Relaxed crystal structures

SrSi(BO3)2 (Ibam), relaxed in r2SCAN:
{"group": "Ibam", "cell": {"a": 6.848, "b": 8.762, "c": 8.201}, "sites": [["Sr", "4a", 0, 0, 0.25], ["Si", "4b", 0.5, 0, 0.25], ["B", "8j", 0.1201, 0.3086, 0], ["O", "8j", 0.0752, 0.164, 0], ["O", "16k", 0.1474, 0.3962, 0.1433]]}

Sr2(SO4)2·H2O (P3121), relaxed in r2SCAN:
{"group": "P3_121", "cell": {"a": 7.219, "c": 13.102}, "sites": [["Sr", "3a", 0.4368, 0, "1/3"], ["Sr", "3b", 0.4558, 0, "5/6"], ["S", "6c", 0.4445, -0.002, 0.5844], ["O", "6c", 0.3957, 0.138, 0.5208], ["O", "6c", 0.5012, 0.8733, 0.5143], ["O", "6c", 0.2568, 0.8557, 0.6484], ["O", "6c", 0.6224, 0.1269, 0.6554], ["O", "3a", 0.078, 0, "1/3"], ["H", "6c", 0.9453, 0.8981, 0.3012]]}

Sr2(SeO4)2·H2O (P3121), relaxed in r2SCAN:
{"group": "P3_121", "cell": {"a": 7.408, "c": 13.633}, "sites": [["Sr", "3a", 0.4384, 0, "1/3"], ["Sr", "3b", 0.4571, 0, "5/6"], ["Se", "6c", 0.441, 0.9975, 0.5845], ["O", "6c", 0.3877, 0.1462, 0.5149], ["O", "6c", 0.5039, 0.8666, 0.5075], ["O", "6c", 0.2405, 0.8463, 0.6545], ["O", "6c", 0.6292, 0.136, 0.6626], ["O", "3a", 0.0875, 0, "1/3"], ["H", "6c", 0.9618, 0.9077, 0.298]]}

NaSr2(SO4)2(OH) (P31), relaxed in PBEsol:
{"group": "P3_1", "cell": {"a": 7.286, "c": 12.887}, "sites": [["Sr", "3a", 0.3985, -0.0322, 0.3333], ["Sr", "3a", 0.4605, 0.027, 0.823], ["S", "3a", 0.4867, 0.9973, 0.5789], ["S", "3a", 0.4145, 0.0058, 0.0749], ["O", "3a", 0.4434, 0.1468, 0.5191], ["O", "3a", 0.2243, 0.8653, 0.1399], ["O", "3a", 0.5348, 0.8733, 0.5035], ["O", "3a", 0.5932, 0.1228, 0.1484], ["O", "3a", 0.295, 0.8562, 0.6418], ["O", "3a", 0.3772, 0.153, 0.0091], ["O", "3a", 0.6646, 0.1147, 0.6524], ["O", "3a", 0.4606, 0.8768, 0.0013], ["O", "3a", 0.0601, -0.0663, 0.3914], ["H", "3a", 0.0906, 0.0796, 0.4], ["Na", "3a", 1.0268, 0.0979, 0.906]]}

NaSr2(SO4)2(OH) (P3121), relaxed in r2SCAN:
{"group": "P3_121", "cell": {"a": 7.226, "c": 12.909}, "sites": [["Na", "3a", 0.0937, 0, "1/3"], ["Sr", "6c", 0.0485, 0.4335, 0.4251], ["H", "3b", 0.0057, 0, "5/6"], ["S", "3a", 0.493, 0, "1/3"], ["S", "3b", 0.3828, 0, "5/6"], ["O", "3b", 0.872, 0, "5/6"], ["O", "6c", 0.1203, 0.5591, 0.0928], ["O", "6c", 0.1202, 0.6676, 0.5922], ["O", "6c", 0.1453, 0.3394, 0.2311], ["O", "6c", 0.1465, 0.445, 0.7266]]}

LiSr2(SO4)2(OH) (P31), relaxed in PBEsol:
{"group": "P3_1", "cell": {"a": 7.166, "c": 12.819}, "sites": [["Sr", "3a", 0.3596, -0.0431, 0.3333], ["Sr", "3a", 0.429, 0.0401, 0.8193], ["S", "3a", 0.4721, 0.9977, 0.5747], ["S", "3a", 0.3881, 0.0045, 0.074], ["O", "3a", 0.4196, 0.1469, 0.5185], ["O", "3a", 0.1955, 0.8554, 0.137], ["O", "3a", 0.5239, 0.8774, 0.4969], ["O", "3a", 0.5633, 0.1306, 0.1492], ["O", "3a", 0.2788, 0.8437, 0.6375], ["O", "3a", 0.3451, 0.1506, 0.0066], ["O", "3a", 0.651, 0.1157, 0.6498], ["O", "3a", 0.4488, 0.8851, -0.0005], ["O", "3a", -0.0021, -0.1135, 0.4138], ["H", "3a", 0.0549, 0.0308, 0.4438], ["Li", "3a", 0.0799, 0.1419, 0.9711]]}

LiSr2(SO4)2(OH) (P31), relaxed in r2SCAN:
{"group": "P3_1", "cell": {"a": 7.174, "c": 12.913}, "sites": [["Sr", "3a", 0.3635, -0.0411, 0.3333], ["Sr", "3a", 0.431, 0.0383, 0.8205], ["S", "3a", 0.4698, 0.997, 0.5754], ["S", "3a", 0.3891, 0.0037, 0.0749], ["O", "3a", 0.418, 0.1456, 0.5202], ["O", "3a", 0.1994, 0.8533, 0.1373], ["O", "3a", 0.5221, 0.8779, 0.4987], ["O", "3a", 0.5632, 0.1319, 0.1487], ["O", "3a", 0.2776, 0.8434, 0.6371], ["O", "3a", 0.3435, 0.1474, 0.0086], ["O", "3a", 0.6479, 0.1142, 0.6495], ["O", "3a", 0.4509, 0.8865, 0.0013], ["O", "3a", -0.0034, -0.1156, 0.4146], ["H", "3a", 0.0547, 0.0252, 0.4458], ["Li", "3a", 0.0806, 0.1411, 0.9741]]}

LiSr2(SO4)2(OH) (P1), relaxed in PBEsol:
{"group": "P1", "cell": {"a": 7.006, "b": 7.193, "c": 12.939, "alpha": 86.19, "beta": 91.15, "gamma": 118.83}, "sites": [["Sr", "1a", 0.3696, -0.0431, 0.3333], ["Sr", "1a", 0.0757, 0.3443, 0.6719], ["Sr", "1a", -0.4651, -0.5209, -0.0241], ["Sr", "1a", 0.4361, -0.0425, 0.8086], ["Sr", "1a", -0.0022, 0.3755, 0.166], ["Sr", "1a", -0.353, -0.462, 0.4831], ["S", "1a", 0.5108, -0.0484, 0.5675], ["S", "1a", 0.0137, 0.3751, 0.9167], ["S", "1a", -0.3898, -0.455, 0.2279], ["S", "1a", 0.4545, -0.0623, 0.0682], ["S", "1a", 0.047, 0.3816, 0.4126], ["S", "1a", -0.356, -0.4615, 0.7366], ["O", "1a", 0.4715, 0.1194, 0.5135], ["O", "1a", -0.1323, 0.2059, 0.85], ["O", "1a", -0.207, -0.3908, 0.151], ["O", "1a", 0.2562, -0.2241, 0.1275], ["O", "1a", 0.2107, 0.3297, 0.4623], ["O", "1a", -0.3143, -0.2851, 0.8032], ["O", "1a", 0.5503, -0.1632, 0.4865], ["O", "1a", 0.1936, 0.5456, 0.8498], ["O", "1a", -0.5921, -0.5352, 0.1658], ["O", "1a", 0.6135, 0.0751, 0.1443], ["O", "1a", -0.0603, 0.431, 0.4954], ["O", "1a", -0.4386, -0.6574, 0.8066], ["O", "1a", 0.3138, -0.2009, 0.6308], ["O", "1a", 0.1165, 0.2923, 0.997], ["O", "1a", -0.3578, -0.2746, 0.2879], ["O", "1a", 0.3856, 0.0668, -0.0032], ["O", "1a", -0.1157, 0.1999, 0.3546], ["O", "1a", -0.1568, -0.4241, 0.6791], ["O", "1a", 0.6931, 0.0461, 0.6412], ["O", "1a", -0.1036, 0.4636, 0.974], ["O", "1a", -0.3995, -0.6271, 0.3013], ["O", "1a", 0.5457, -0.165, 0.0045], ["O", "1a", 0.1525, 0.5648, 0.3339], ["O", "1a", -0.5213, -0.4876, 0.6569], ["O", "1a", 0.1201, 0.057, 0.2232], ["O", "1a", 0.0169, -0.1314, 0.4551], ["O", "1a", 0.1352, 0.037, 0.7252], ["H", "1a", 0.2452, 0.1968, 0.206], ["H", "1a", 0.0765, 0.0195, 0.4684], ["H", "1a", 0.0006, -0.0472, 0.7658], ["Li", "1a", 0.0486, -0.1138, 0.1148], ["Li", "1a", -0.0843, -0.0429, 0.3309], ["Li", "1a", 0.075, -0.1438, 0.6127]]}

Sr2(SO4)2·H2O (P31), relaxed in r2SCAN:
{"group": "P3_1", "cell": {"a": 7.162, "c": 13.101}, "sites": [["Sr", "3a", 0.4245, -0.0091, 0.3333], ["Sr", "3a", 0.4484, 0.0072, 0.8318], ["S", "3a", 0.4457, 0.9985, 0.5832], ["S", "3a", 0.4302, 0.0037, 0.0813], ["O", "3a", 0.4108, 0.1502, 0.521], ["O", "3a", 0.2355, 0.8702, 0.1449], ["O", "3a", 0.4886, 0.8641, 0.5117], ["O", "3a", 0.6133, 0.1181, 0.1523], ["O", "3a", 0.2534, 0.8628, 0.6471], ["O", "3a", 0.3992, 0.1567, 0.0175], ["O", "3a", 0.6294, 0.1159, 0.6539], ["O", "3a", 0.4671, 0.8652, 0.0101], ["O", "3a", 0.0547, -0.0346, 0.3793], ["H", "3a", 0.079, 0.0944, 0.415], ["H", "3a", -0.074, -0.0784, 0.3389]]}

NaSr2(SO4)(SeO4)(OH) (P3121), relaxed in r2SCAN:
{"group": "P3_121", "cell": {"a": 7.336, "c": 13.119}, "sites": [["Na", "3a", 0.0915, 0, "1/3"], ["Sr", "6c", 0.0592, 0.4336, 0.4234], ["H", "3b", -0.0046, 0, "5/6"], ["Se", "3a", 0.4959, 0, "1/3"], ["S", "3b", 0.3748, 0, "5/6"], ["O", "3b", 0.8637, 0, "5/6"], ["O", "6c", 0.123, 0.5507, 0.0954], ["O", "6c", 0.1301, 0.6829, 0.5834], ["O", "6c", 0.1392, 0.3303, 0.2322], ["O", "6c", 0.1559, 0.438, 0.7321]]}

NaSr2CrO4(SO4)(OH) (P3121), relaxed in PBEsol:
{"group": "P3_121", "cell": {"a": 7.297, "c": 12.924}, "sites": [["Na", "3a", 0.103, 0, "1/3"], ["Sr", "6c", 0.0467, 0.4327, 0.4247], ["H", "3b", 0.0044, 0, "5/6"], ["S", "3a", 0.4995, 0, "1/3"], ["Cr", "3b", 0.3782, 0, "5/6"], ["O", "3b", 0.8702, 0, "5/6"], ["O", "6c", 0.1255, 0.5705, 0.0836], ["O", "6c", 0.1205, 0.6734, 0.5919], ["O", "6c", 0.1611, 0.3344, 0.2385], ["O", "6c", 0.1447, 0.4516, 0.7279]]}
